Relaxed structures: P21/m HfTe3(001) on Pnnm In4Se3(010)

2 cells of HfTe3(001) on 1 of In4Se3(010), with [010] along [001]; the film is strained by +4.8% and +3.9% in the plane and −2.2% along its normal. The learned potential PET-MAD placed the film on the substrate, for up to three pairs of terminations. DFT then relaxed up to 6 Å on each side of the interface, with the rest of the substrate held and the rest of the film rigid, and the same atoms of each slab alone.

The interface (8 Hf, 24 In, 18 Se and 24 Te atoms), relaxed in r2SCAN+rVV10:
74
Lattice="4.0851 0 0 0 12.3722 0 0 0 57.6" pbc="T T F"
Se 4.082 8.149 6.533
In 4.083 11.017 6.9
In 2.038 7.889 8.162
Se 2.042 10.443 9.206
In 2.05 6.507 10.574
In 4.084 10.434 11.034
Se 2.051 1.744 11.058
Se 0.005 7.881 11.821
In 2.04 4.151 12.107
In 0.011 0.523 12.355
Se 0 4.319 13.861
In 2.043 7.49 14.218
Se 2.043 10.444 14.225
In 0 1.779 14.823
In 0 10.593 15.896
Se 2.043 1.928 16.494
In 2.043 4.882 16.502
Se 0 8.053 16.858
In 0 12.056 18.25
In 2.043 8.176 18.616
Se 0 4.465 18.889
Se 2.043 10.651 19.553
In 0 1.99 19.826
In 2.043 5.87 20.192
Se 2.043 1.867 21.583
Se 0 8.114 21.948
In 0 11.068 21.94
In 2.043 4.407 22.545
In 2.043 7.965 23.619
In 0 1.304 24.224
Se 0 4.258 24.216
Se 2.043 10.506 24.581
In 2.043 6.736 26.114
In 0 10.341 26.321
Se 2.042 1.762 26.613
Se 0 7.968 27.419
In 2.042 4.292 27.486
In 0 0.349 27.811
Se 0 4.277 29.31
In 0 1.685 30.225
In 2.042 4.699 31.659
Se 2.043 1.817 31.861
Te 0.001 3.996 34.636
Te 0 10.183 34.594
Te 4.083 6.752 34.771
Te 4.084 0.543 34.853
Hf 2.042 5.338 36.384
Hf 2.042 11.453 36.383
Te 2.042 2.293 37.443
Te 2.042 8.447 37.441
Te 4.084 5.339 38.492
Te 4.084 11.502 38.5
Hf 0 2.292 39.564
Hf 0 8.478 39.564
Te 2.048 0.863 41.165
Te 2.048 7.049 41.165
Te 2.036 3.645 41.25
Te 2.036 9.831 41.25
Te 4.083 5.452 44.509
Te 4.083 11.638 44.509
Te 0.001 2.034 44.633
Te 0.001 8.22 44.633
Hf 2.043 0.596 46.221
Hf 2.043 6.782 46.221
Te 2.044 3.759 47.286
Te 2.044 9.945 47.286
Te 0 0.633 48.346
Te 0 6.819 48.346
Hf 0 3.796 49.403
Hf 0 9.982 49.403
Te 2.05 2.388 51.039
Te 2.05 8.574 51.039
Te 2.037 5.129 51.103
Te 2.037 11.315 51.103

The strained slab of P21/m HfTe3(001) alone (8 Hf and 24 Te atoms), relaxed in r2SCAN+rVV10:
32
Lattice="4.0851 0 0 0 12.3722 0 0 0 30.24" pbc="T T F"
Te 0.001 3.929 6.905
Te 4.083 10.113 6.906
Te 4.077 0.483 6.984
Te 4.076 6.672 6.978
Hf 2.037 5.268 8.61
Hf 2.037 11.451 8.613
Te 2.041 2.229 9.67
Te 2.04 8.412 9.67
Te 4.082 5.293 10.727
Te 4.08 11.477 10.729
Hf 4.083 2.244 11.796
Hf 4.083 8.431 11.796
Te 2.046 0.816 13.397
Te 2.046 7.002 13.397
Te 2.034 3.598 13.482
Te 2.034 9.784 13.482
Te 4.081 5.405 16.741
Te 4.081 11.591 16.741
Te 4.084 1.987 16.865
Te 4.084 8.173 16.865
Hf 2.04 0.548 18.453
Hf 2.04 6.735 18.453
Te 2.042 3.711 19.519
Te 2.042 9.898 19.519
Te 4.083 0.586 20.578
Te 4.083 6.772 20.578
Hf 4.083 3.749 21.635
Hf 4.083 9.935 21.635
Te 2.047 2.34 23.271
Te 2.035 5.082 23.335
Te 2.047 8.527 23.271
Te 2.035 11.268 23.335
